Relaxed structures from a DFT study of randomly placed Al atoms on Ru sites in RuAl (Pm-3m); 2.8 per 100 lattice sites, or 6% of the Ru sites

They can include metastable forms, forms that only their symmetry keeps from distorting, and reference structures, such as a clean host or a free molecule. Many lattices were held, and may come from another functional. Learned potentials proposed many of the starting structures, and made any amorphous part.

A periodic cell (112 Al and 100 Ru atoms), relaxed in PBEsol with the lattice free:
212
Lattice="-0.0007 -11.9547 5.9692 2.9792 -5.98 -11.944 14.9065 2.9912 2.9879" pbc="T T T"
Al 4.542 -7.369 -10.504
Al 2.974 -8.988 -9.045
Ru 2.95 -6.005 -8.991
Ru 6.058 -5.963 -8.967
Ru 11.805 -5.987 -8.953
Al 8.99 -5.928 -9.008
Ru 5.817 -8.958 -8.817
Al 4.355 -13.529 -7.588
Al 7.539 -10.446 -7.584
Al 4.44 -10.609 -7.499
Al 13.412 -7.477 -7.469
Al 7.459 -7.43 -7.478
Al 4.453 -7.242 -7.479
Al 4.477 -4.482 -7.45
Al 13.416 -4.499 -7.453
Al 16.298 -4.388 -7.536
Al 10.389 -10.458 -7.447
Al 10.465 -7.559 -7.38
Al 7.373 -4.425 -7.373
Al 10.553 -4.428 -7.367
Ru 3.152 -8.956 -6.074
Ru 2.974 -17.915 -5.971
Ru 2.969 -14.947 -5.984
Ru 5.931 -14.786 -5.994
Ru 3.057 -11.979 -5.971
Ru 8.809 -11.978 -5.985
Ru 11.902 -11.958 -5.983
Ru 8.808 -8.961 -5.967
Ru 14.895 -8.978 -5.964
Ru 2.874 -5.96 -5.957
Ru 8.956 -5.961 -6.031
Ru 11.924 -6.018 -5.98
Ru 15.029 -5.988 -5.972
Ru 2.955 -3.006 -5.987
Ru 8.976 -3.01 -5.979
Al 6.028 -12.163 -5.937
Ru 11.931 -8.994 -5.946
Al 5.935 -8.833 -5.904
Ru 5.976 -6.028 -5.93
Ru 5.94 -2.964 -5.938
Ru 11.969 -2.964 -5.935
Ru 14.898 -2.987 -5.889
Al 7.367 -16.35 -4.572
Al 13.388 -4.578 -4.552
Al 4.481 -16.422 -4.492
Al 10.418 -13.456 -4.482
Al 13.414 -13.416 -4.485
Al 10.398 -10.473 -4.5
Al 13.416 -10.481 -4.48
Al 16.393 -10.463 -4.487
Al 10.424 -7.473 -4.48
Al 13.449 -7.467 -4.478
Al 4.462 -4.459 -4.453
Al 7.464 -4.453 -4.459
Al 10.468 -4.474 -4.469
Al 16.412 -4.477 -4.472
Al 10.435 -1.493 -4.459
Al 13.358 -1.388 -4.536
Al 16.42 -1.444 -4.535
Al 7.577 -13.58 -4.354
Al 4.371 -13.534 -4.383
Al 4.361 -10.496 -4.385
Al 7.572 -10.477 -4.369
Al 16.357 -7.54 -4.39
Al 7.563 -7.35 -4.388
Al 4.367 -7.343 -4.386
Al 1.557 -4.383 -4.38
Ru 5.974 -11.974 -3.118
Ru 5.962 -8.956 -3.144
Ru 8.979 -15.116 -2.961
Ru 2.961 -14.964 -2.97
Ru 5.954 -14.95 -2.975
Ru 11.94 -14.93 -2.986
Ru 14.865 -14.917 -3.011
Ru 2.948 -11.977 -2.955
Ru 8.969 -11.986 -2.957
Ru 11.91 -11.957 -2.995
Ru 14.899 -11.945 -2.991
Ru 2.986 -8.978 -2.955
Ru 11.939 -8.975 -3.008
Ru 14.894 -8.987 -2.963
Ru 8.967 -8.949 -2.966
Ru 11.952 -5.985 -2.997
Ru 5.97 -5.943 -2.988
Ru 14.95 -5.902 -2.977
Ru 8.968 -2.986 -2.97
Ru 12.058 -2.984 -2.981
Ru 5.967 -2.853 -2.98
Ru 2.947 -5.939 -2.932
Ru 8.983 -5.933 -2.945
Ru 2.994 -2.956 -2.931
Al 14.862 -2.957 -2.922
Al 7.45 -13.467 -1.496
Al 10.449 -13.481 -1.491
Al 4.483 -13.443 -1.495
Al 13.415 -13.433 -1.487
Al 16.367 -13.439 -1.508
Al 1.465 -10.47 -1.493
Al 4.514 -10.485 -1.518
Al 7.431 -10.47 -1.524
Al 13.4 -10.467 -1.492
Al 16.396 -10.469 -1.491
Al 10.442 -10.446 -1.514
Al 1.445 -7.46 -1.51
Al 4.512 -7.474 -1.526
Al 7.435 -7.462 -1.521
Al 10.473 -7.461 -1.513
Al 13.418 -7.471 -1.496
Al 16.422 -7.473 -1.51
Al 1.442 -4.472 -1.469
Al 4.497 -4.459 -1.488
Al 7.434 -4.458 -1.497
Al 10.495 -4.477 -1.502
Al 1.475 -1.476 -1.477
Al 10.451 -1.487 -1.509
Al 13.342 -4.574 -1.408
Al 16.482 -4.559 -1.43
Al 7.511 -1.555 -1.411
Al 4.434 -1.539 -1.393
Al 13.319 -1.39 -1.39
Ru 2.958 -8.941 -0.058
Ru 14.894 -2.978 -0.108
Ru 2.971 -11.956 -0.02
Ru 8.957 -11.959 -0.028
Ru 11.892 -11.928 -0.016
Ru 14.899 -11.943 -0.004
Ru 5.969 -8.974 -0.04
Ru 11.923 -8.968 0.008
Ru 14.9 -8.971 -0.008
Ru 8.97 -8.934 -0.049
Ru 3.014 -6.006 -0.028
Ru 5.962 -5.976 0.003
Ru 8.942 -5.979 -0.023
Ru 11.905 -6.011 0.038
Ru 14.912 -5.991 -0.011
Ru 2.933 -3.022 0.029
Ru 5.957 -2.99 0.024
Ru 8.998 -3.033 -0.014
Ru 11.921 -2.983 0.025
Ru 2.996 0.027 -0.025
Ru 5.967 0.008 0.048
Ru 8.957 -0.005 -0.009
Ru 11.892 0.034 0.044
Ru 14.898 0.024 0.027
Ru 5.966 -11.96 0.071
Al 4.383 -13.503 1.424
Al 7.542 -13.516 1.415
Al 4.39 -10.394 1.383
Al 7.552 -10.401 1.371
Al 4.385 -1.559 1.444
Al 7.539 -1.569 1.408
Al 1.497 -13.445 1.507
Al 1.507 -10.478 1.484
Al 10.411 -10.46 1.496
Al 13.419 -10.466 1.498
Al 16.363 -10.475 1.514
Al 1.492 -7.474 1.486
Al 4.488 -7.5 1.48
Al 7.456 -7.49 1.47
Al 10.412 -7.481 1.508
Al 13.427 -7.483 1.496
Al 1.577 -4.606 1.452
Al 4.451 -4.48 1.516
Al 7.455 -4.476 1.489
Al 10.412 -4.512 1.502
Al 13.432 -4.487 1.479
Al 10.41 -1.487 1.515
Al 13.423 -1.482 1.506
Al 10.403 1.495 1.517
Al 13.423 1.502 1.523
Al 5.973 -11.945 2.931
Ru 5.995 -9.134 2.936
Ru 5.982 -5.988 2.948
Ru 11.889 -3.019 2.949
Ru 3.077 -11.951 2.991
Ru 8.839 -11.953 2.985
Ru 14.893 -12.034 3.017
Ru 11.911 -11.942 2.983
Ru 2.971 -8.973 2.959
Ru 8.941 -8.964 2.984
Ru 11.922 -8.976 2.975
Ru 14.898 -8.973 2.997
Ru 8.92 -5.982 2.99
Ru 11.924 -5.979 2.969
Ru 14.9 -5.989 2.999
Ru 8.927 -3 3.002
Ru 14.898 -2.999 2.984
Ru 5.949 -2.875 2.968
Ru 11.907 0.006 2.987
Ru 3 -6.005 3.075
Ru 14.902 0.004 3.13
Al 4.594 -7.592 4.341
Al 13.312 -1.584 4.385
Al 1.49 -10.454 4.464
Al 10.425 -10.462 4.463
Al 13.405 -10.463 4.488
Al 4.415 -10.385 4.538
Al 7.431 -7.477 4.463
Al 10.45 -7.455 4.454
Al 13.386 -7.497 4.464
Al 10.424 -4.491 4.478
Al 13.387 -4.484 4.46
Al 7.523 -10.408 4.557
Ru 14.863 -6.02 5.924
Ru 14.866 -2.936 5.933
Ru 5.976 -8.973 5.962
Ru 11.914 -8.972 5.98
Ru 14.898 -8.96 5.965
Ru 8.996 -8.906 5.954
Ru 11.924 -5.98 5.962
Al 7.558 -10.378 7.368
Al 13.405 -7.472 7.465

A periodic cell (112 Al and 100 Ru atoms), relaxed in PBEsol with the lattice free:
212
Lattice="-2.9944 5.9704 -11.9196 2.9912 -11.94 -5.9587 -14.9555 -2.9831 -0.0033" pbc="T T T"
Al -10.558 -7.379 -16.488
Al -7.412 -7.371 -16.468
Al -13.443 -7.451 -16.411
Al -7.479 -4.466 -16.423
Al -4.581 -7.576 -16.282
Al -4.567 -4.383 -16.33
Al -1.404 -4.387 -16.33
Ru -2.974 -5.965 -15.059
Ru -9.019 -5.992 -14.96
Ru -11.853 -8.966 -14.91
Al -9.006 -8.977 -14.945
Ru -11.964 -5.957 -14.912
Ru -14.924 -5.938 -14.883
Ru -6.003 -5.95 -14.926
Ru 0.058 -5.947 -14.942
Ru -14.96 -2.993 -14.902
Ru -11.961 -2.982 -14.902
Ru -8.979 -2.985 -14.911
Ru -6.013 -2.966 -14.881
Ru -2.988 -2.984 -14.897
Al -4.477 -7.351 -13.533
Al -1.393 -7.359 -13.517
Al -13.443 -10.453 -13.413
Al -13.439 -7.48 -13.436
Al -10.512 -7.399 -13.364
Al -7.532 -7.248 -13.446
Al -13.463 -4.457 -13.4
Al -10.466 -4.463 -13.411
Al -7.499 -4.467 -13.408
Al -4.48 -4.518 -13.437
Al -1.49 -4.502 -13.439
Al -16.465 -1.525 -13.414
Al -13.473 -1.507 -13.416
Al -10.462 -1.508 -13.407
Al -7.486 -1.504 -13.398
Al -4.486 -1.505 -13.411
Al -1.499 -1.498 -13.395
Al -7.48 1.503 -13.396
Al -4.483 1.503 -13.414
Al -10.556 -10.529 -13.342
Ru -8.845 -8.95 -12.061
Ru -3.017 -3.044 -11.954
Ru -14.991 -0.023 -11.974
Ru -11.975 0.036 -11.976
Al -2.83 -8.963 -11.925
Ru -11.954 -8.945 -11.924
Al -6.132 -8.941 -11.913
Ru -0.126 -8.934 -11.891
Ru -5.951 -6.068 -11.924
Ru -2.969 -6.081 -11.941
Ru -14.956 -5.981 -11.941
Ru -11.986 -5.986 -11.948
Ru 0.017 -5.953 -11.927
Ru -8.994 -5.941 -11.921
Ru -11.976 -2.982 -11.931
Ru -5.967 -3.004 -11.939
Ru -8.952 -0.019 -11.943
Ru -5.953 0.028 -11.946
Ru -3.004 -0.016 -11.925
Ru -14.98 2.985 -11.926
Ru -8.983 2.971 -11.871
Ru -3.011 2.993 -11.942
Ru -5.988 3.064 -11.884
Ru -14.965 -2.993 -11.824
Ru -8.977 -2.98 -11.815
Ru -11.971 2.982 -11.799
Al -13.403 -4.535 -10.492
Al -10.562 -4.514 -10.488
Al -7.392 -4.535 -10.509
Al -1.575 -1.6 -10.525
Al -13.411 -1.433 -10.521
Al -10.567 -1.437 -10.51
Al -7.374 -1.434 -10.519
Al -13.574 1.399 -10.519
Al -10.386 1.392 -10.478
Al -1.576 1.553 -10.512
Al -13.47 -10.419 -10.434
Al -10.462 -10.398 -10.439
Al -13.466 -7.439 -10.424
Al -10.459 -7.44 -10.438
Al -4.485 -4.492 -10.432
Al -1.488 -4.474 -10.432
Al -4.478 -1.514 -10.436
Al -16.441 1.479 -10.439
Al -7.477 1.483 -10.403
Al -4.478 1.494 -10.417
Al -4.409 4.391 -10.353
Al -4.494 -10.555 -10.317
Al -7.574 -10.525 -10.334
Al -7.598 -7.338 -10.35
Al -4.482 -7.334 -10.335
Al -1.391 -7.335 -10.333
Ru -5.999 -8.938 -9.081
Ru -2.993 -8.93 -9.098
Ru -11.939 -11.904 -8.972
Ru -8.979 -8.922 -8.959
Ru -12.012 0.05 -8.976
Ru -5.954 -0.018 -8.961
Ru -2.86 -0.039 -8.957
Ru -9.012 -11.966 -8.902
Ru -6.003 -11.968 -8.91
Ru -11.967 -8.929 -8.942
Ru 0.019 -8.931 -8.928
Ru -11.972 -5.954 -8.935
Ru -14.962 -5.858 -8.936
Ru -5.998 -5.94 -8.919
Ru -2.969 -5.938 -8.914
Ru 0.037 -5.918 -8.895
Ru -9 -5.797 -8.912
Al -14.986 -2.99 -8.936
Ru -12.003 -2.97 -8.94
Al -8.946 -2.965 -8.928
Ru -6.058 -2.98 -8.932
Ru -2.999 -2.996 -8.939
Ru -8.987 -0.169 -8.948
Ru -14.962 -0.124 -8.94
Ru -2.965 2.966 -8.921
Ru -9.127 2.953 -8.762
Ru -5.996 2.972 -8.803
Al -7.498 1.363 -7.558
Al -10.481 -10.405 -7.469
Al -7.472 -10.417 -7.479
Al -4.483 -10.425 -7.479
Al 1.584 -10.361 -7.515
Al -1.569 -10.343 -7.535
Al -4.488 -7.474 -7.493
Al -1.488 -7.463 -7.458
Al -10.464 -7.436 -7.464
Al -7.484 -7.442 -7.47
Al -10.498 1.268 -7.47
Al -4.37 1.382 -7.544
Al -10.5 -13.452 -7.446
Al -13.451 -10.441 -7.443
Al -13.454 -7.432 -7.439
Al -13.39 -4.544 -7.37
Al -10.565 -4.513 -7.368
Al -4.498 -4.468 -7.444
Al -1.492 -4.452 -7.436
Al -1.579 -1.587 -7.355
Al -4.48 -1.491 -7.445
Al -13.408 -1.432 -7.374
Al -10.572 -1.444 -7.378
Al -7.397 -4.522 -7.349
Al -7.366 -1.402 -7.345
Al -1.577 1.559 -7.341
Ru -14.966 -2.996 -6.057
Ru -8.973 -2.957 -6.06
Ru -11.945 -11.917 -5.965
Ru -8.998 -11.903 -6.006
Ru -5.985 -11.917 -5.981
Ru -2.868 -11.92 -5.982
Al -0.007 -11.947 -5.95
Ru 2.904 -11.94 -5.963
Ru 0.005 -9.036 -5.96
Ru -11.962 -8.943 -5.958
Ru -8.973 -8.938 -5.981
Ru -5.983 -8.939 -5.985
Ru -2.999 -8.938 -5.985
Ru -8.979 -5.965 -5.953
Ru -2.992 -5.98 -5.963
Ru -0.003 -5.977 -5.96
Ru -11.959 -6.01 -5.9
Ru -5.956 -5.999 -5.937
Ru -11.972 -2.983 -5.947
Ru -5.965 -2.971 -5.934
Ru -3.025 -3.016 -5.915
Ru 0.001 -3 -5.937
Ru -14.984 -0.011 -5.92
Ru -11.987 0.024 -5.911
Ru -2.987 -0.021 -5.932
Ru -8.964 0.075 -5.93
Ru -5.944 0.148 -5.935
Al -10.458 -10.428 -4.477
Al -7.49 -10.425 -4.503
Al -13.463 -7.499 -4.464
Al -10.448 -7.477 -4.453
Al -7.483 -7.466 -4.473
Al -4.484 -7.475 -4.465
Al -1.495 -7.48 -4.479
Al 1.495 -7.474 -4.474
Al -13.47 -4.463 -4.478
Al -10.454 -4.455 -4.47
Al -7.494 -4.476 -4.486
Al -1.498 -4.499 -4.467
Al -13.48 -1.514 -4.474
Al -10.467 -1.497 -4.465
Al -7.475 -1.48 -4.474
Al -1.496 -1.495 -4.456
Al -1.513 1.475 -4.451
Al -4.495 -4.499 -4.448
Al -4.484 -1.479 -4.435
Al -4.362 1.394 -4.344
Ru -11.966 -5.971 -2.987
Ru -8.974 -5.964 -2.977
Ru -5.989 -5.977 -2.976
Ru -2.989 -5.982 -2.974
Ru -0.005 -5.991 -2.983
Ru -14.96 -2.989 -2.992
Ru -11.969 -2.98 -2.981
Ru -8.968 -2.982 -2.979
Ru -6.013 -3.015 -2.995
Ru -2.988 -3.003 -2.974
Ru 0.029 -3.018 -3.008
Ru -5.974 -0.025 -2.948
Ru -2.966 -0.026 -2.816
Al -1.417 -1.583 -1.557
Al -13.477 -4.466 -1.503
Al -7.476 -4.458 -1.48
Al -10.479 -4.449 -1.499
Al -4.561 -1.604 -1.536
Al -10.468 -1.515 -1.471
Al -7.478 -1.508 -1.458

A periodic cell (112 Al and 100 Ru atoms), relaxed in PBEsol with the lattice free:
212
Lattice="-0.0008 -5.9601 11.9115 -8.9873 8.9496 5.9611 -11.9811 -8.9475 -2.9808" pbc="T T T"
Al -13.513 -7.469 -1.469
Al -10.53 -7.543 -1.436
Ru -8.977 -5.96 -0.149
Ru -11.979 -8.947 0
Ru -14.999 -5.964 -0.003
Ru -11.989 -5.969 -0.01
Ru -8.984 -2.977 -0.03
Ru -5.948 -2.949 0.031
Ru -0.016 0 0.011
Al -7.494 -4.467 1.446
Al -13.496 -7.468 1.494
Al -10.453 -7.46 1.459
Al -16.487 -4.46 1.476
Al -13.503 -4.47 1.474
Al -10.464 -4.46 1.451
Al -4.461 -4.454 1.49
Al -13.492 -1.489 1.507
Al -10.489 -1.505 1.495
Al -7.496 -1.493 1.478
Al -4.468 -1.48 1.524
Al -1.515 -1.487 1.518
Al -4.483 1.494 1.493
Al -16.407 -1.561 1.568
Ru -17.965 0.124 2.845
Ru -15.01 -6.008 2.947
Ru -8.958 -5.983 2.91
Ru -5.988 -5.967 2.899
Ru -11.979 -5.916 2.909
Ru -11.965 -8.932 2.961
Ru -17.975 -2.975 2.989
Ru -14.967 -3.02 3.001
Ru -8.98 -2.985 2.959
Ru -6.002 -2.98 2.971
Ru -14.987 0.023 2.963
Ru -11.972 0 2.97
Ru -8.971 0.028 2.951
Ru -6.03 0.029 2.952
Ru -3.01 0.001 3.017
Ru -8.999 2.985 2.984
Ru -6.005 2.985 2.981
Ru -8.972 -8.949 3.093
Ru -11.983 -2.998 3.069
Ru -2.995 -2.977 3.106
Al -10.541 -10.498 4.396
Al -13.398 -7.387 4.382
Al -10.549 -7.361 4.365
Al -7.414 -7.366 4.389
Al -13.568 -4.576 4.413
Al -10.381 -4.555 4.379
Al -4.575 -4.547 4.388
Al -13.539 -1.441 4.392
Al -10.405 -1.433 4.381
Al -4.586 -1.421 4.418
Al -1.446 -1.409 4.421
Al -13.288 -10.399 4.47
Al -16.469 -4.491 4.487
Al -7.511 -4.494 4.453
Al -19.458 -1.483 4.459
Al -16.47 -1.496 4.46
Al -7.51 -1.504 4.464
Al -16.398 1.408 4.537
Al -13.446 1.457 4.495
Al -10.49 1.482 4.475
Al -7.508 1.508 4.475
Al -4.516 1.473 4.474
Al -13.446 4.496 4.488
Al -10.499 4.479 4.466
Al -7.505 4.503 4.459
Al -8.99 -8.912 5.939
Ru -11.969 -5.856 5.946
Ru -5.97 -3.013 5.924
Al -3.007 -2.992 5.947
Ru -0.092 -3.003 5.901
Ru -17.965 -0.014 5.941
Ru -6.024 0 5.944
Ru -6.022 3.024 5.927
Ru -11.981 -11.913 5.957
Al -15.014 -8.907 5.972
Ru -11.929 -8.877 5.954
Ru -14.985 -6.119 5.952
Ru -8.991 -6.094 5.954
Ru -5.992 -5.959 5.956
Ru -17.957 -2.979 5.97
Ru -14.898 -2.999 5.956
Al -11.942 -3.006 5.952
Ru -9.088 -2.999 5.952
Ru -11.964 -0.116 5.952
Ru -14.951 -0.043 5.972
Ru -8.995 -0.005 5.954
Ru -14.952 2.981 5.953
Ru -11.968 2.982 5.955
Ru -9.001 2.997 5.959
Ru -9.023 5.945 5.995
Ru -11.966 5.973 5.977
Ru -3.009 -0.127 6.115
Al -4.474 -7.425 7.441
Al -7.508 -4.494 7.435
Al -7.513 -1.502 7.438
Al -4.719 -1.491 7.445
Al -16.483 1.464 7.405
Al -13.453 1.468 7.425
Al -10.489 1.477 7.435
Al -7.484 1.492 7.422
Al -4.604 1.549 7.366
Al -13.41 -10.499 7.486
Al -10.657 -10.434 7.461
Al -16.591 -7.36 7.546
Al -13.386 -7.368 7.512
Al -10.549 -7.376 7.54
Al -7.397 -7.403 7.517
Al -13.561 -4.567 7.486
Al -10.385 -4.562 7.517
Al -16.48 -4.488 7.451
Al -4.571 -4.516 7.517
Al -1.43 -4.527 7.528
Al -19.444 -1.483 7.456
Al -16.479 -1.491 7.459
Al -13.52 -1.427 7.514
Al -10.402 -1.426 7.526
Al -10.497 4.475 7.482
Al -7.482 4.489 7.462
Ru -8.972 -9.078 8.795
Ru -14.973 -8.961 8.764
Ru -11.982 -2.997 8.827
Ru -2.999 -2.817 8.788
Ru -11.995 -8.941 8.94
Ru -5.955 -8.933 8.94
Ru -2.99 -5.929 8.939
Ru -14.945 -2.984 8.895
Ru -8.981 -2.988 8.935
Ru -6.022 -2.994 8.939
Ru -11.968 0.009 8.944
Ru -11.985 2.979 8.921
Ru -8.957 2.95 8.908
Ru -6.001 2.982 8.945
Ru -8.972 5.976 8.945
Ru -11.958 -11.944 9.005
Al -8.975 -11.906 8.974
Ru -15 -5.975 8.964
Ru -8.955 -6.008 8.967
Ru -5.984 -5.957 8.994
Ru -11.978 -5.914 8.99
Ru -17.971 -2.981 8.97
Ru -14.976 0.028 8.951
Ru -8.967 0.03 8.968
Ru -5.977 0.034 8.97
Ru -17.989 -5.934 9.119
Al -16.401 -7.566 10.341
Al -10.413 4.385 10.333
Al -13.511 -10.416 10.426
Al -13.493 -7.465 10.413
Al -10.483 -7.473 10.417
Al -7.481 -7.482 10.431
Al -4.463 -7.444 10.431
Al -13.484 -4.457 10.435
Al -10.472 -4.453 10.433
Al -7.506 -4.474 10.442
Al -1.512 -4.457 10.413
Al -19.538 -4.372 10.396
Al -16.41 -4.375 10.4
Al -4.472 -4.437 10.42
Al -16.395 -1.549 10.374
Al -13.458 -1.488 10.405
Al -10.508 -1.512 10.398
Al -7.496 -1.501 10.43
Al -13.459 1.526 10.423
Al -10.499 1.522 10.437
Al -7.468 4.467 10.435
Al -10.564 -10.344 10.487
Al -7.39 -10.344 10.484
Al -4.587 -1.571 10.471
Al -7.488 1.525 10.477
Ru -14.985 -8.94 11.908
Ru -12.011 -8.917 11.941
Al -17.978 -6.02 11.897
Ru -15.05 -5.985 11.894
Ru -11.979 -5.966 11.909
Ru -8.998 -5.969 11.914
Ru -5.987 -5.958 11.916
Ru -3.002 -5.955 11.918
Ru -14.946 -2.96 11.912
Ru -11.98 -2.971 11.914
Ru -8.994 -2.967 11.924
Ru -6.016 -3 11.945
Ru -2.999 -2.972 11.896
Ru -14.998 0.037 11.883
Ru -11.981 0.013 11.912
Ru -9.038 -0.029 11.885
Ru -6.01 -0.015 11.914
Ru -8.993 3 11.924
Ru -11.985 3.113 11.923
Ru -17.969 -2.891 12.06
Al -7.585 1.398 13.321
Al -19.619 -4.451 13.408
Al -13.469 -4.479 13.386
Al -10.497 -4.463 13.392
Al -7.509 -4.454 13.389
Al -16.32 -4.428 13.381
Al -16.269 -1.48 13.408
Al -13.456 -1.471 13.405
Al -10.503 -1.482 13.413
Al -7.501 -1.474 13.419
Al -4.495 -1.479 13.395
Al -10.502 1.514 13.393
Ru -11.984 -2.982 14.894
Ru -11.974 0.025 14.892
Ru -9.005 0.013 14.898
Ru -6.005 0.109 14.898
Ru -8.896 2.953 14.894
Ru -14.965 -2.982 14.951
Al -10.49 1.511 16.39
Al -7.562 1.424 16.483
